Relaxed point defects in LuIrB4 (Cmmm)

Each is one defect in a periodic cell, named by the atoms that it adds and removes. Nearby atoms may have rearranged, and its site needn't be the most stable one. Unless it was free, the lattice is the bulk crystal's, which may come from another functional.

One interstitial H atom (B16HIr4Lu4), relaxed in r2SCAN with the lattice free:
25
Lattice="-3.6671 -4.661 -3.5261 -3.6759 4.668 -3.5262 3.6671 4.661 -3.5261" pbc="T T T"
H -2.907 3.382 -8.821
B -2.825 4.731 -8.821
Ir -1.445 4.659 -7.059
Lu -3.685 2.749 -7.005
B -5.229 -1.552 -5.294
B -2.047 -1.496 -5.294
B -3.644 -0.853 -5.294
B -0.9 0.087 -5.294
B -3.665 0.858 -5.294
B -5.259 1.494 -5.294
B -2.038 1.484 -5.294
B -1.631 3.182 -5.294
B 1.608 3.156 -5.294
B -0.002 3.798 -5.294
B -2.79 4.64 -5.294
B 0.036 5.526 -5.294
B 1.685 6.082 -5.294
B -1.586 6.156 -5.294
Lu -3.685 2.749 -3.584
Lu -3.67 -2.773 -3.534
Ir -2.246 -0.023 -3.534
Lu -0.003 1.888 -3.529
Ir 1.421 4.638 -3.529
Ir -1.445 4.659 -3.53
B -0.863 -0.009 -1.768
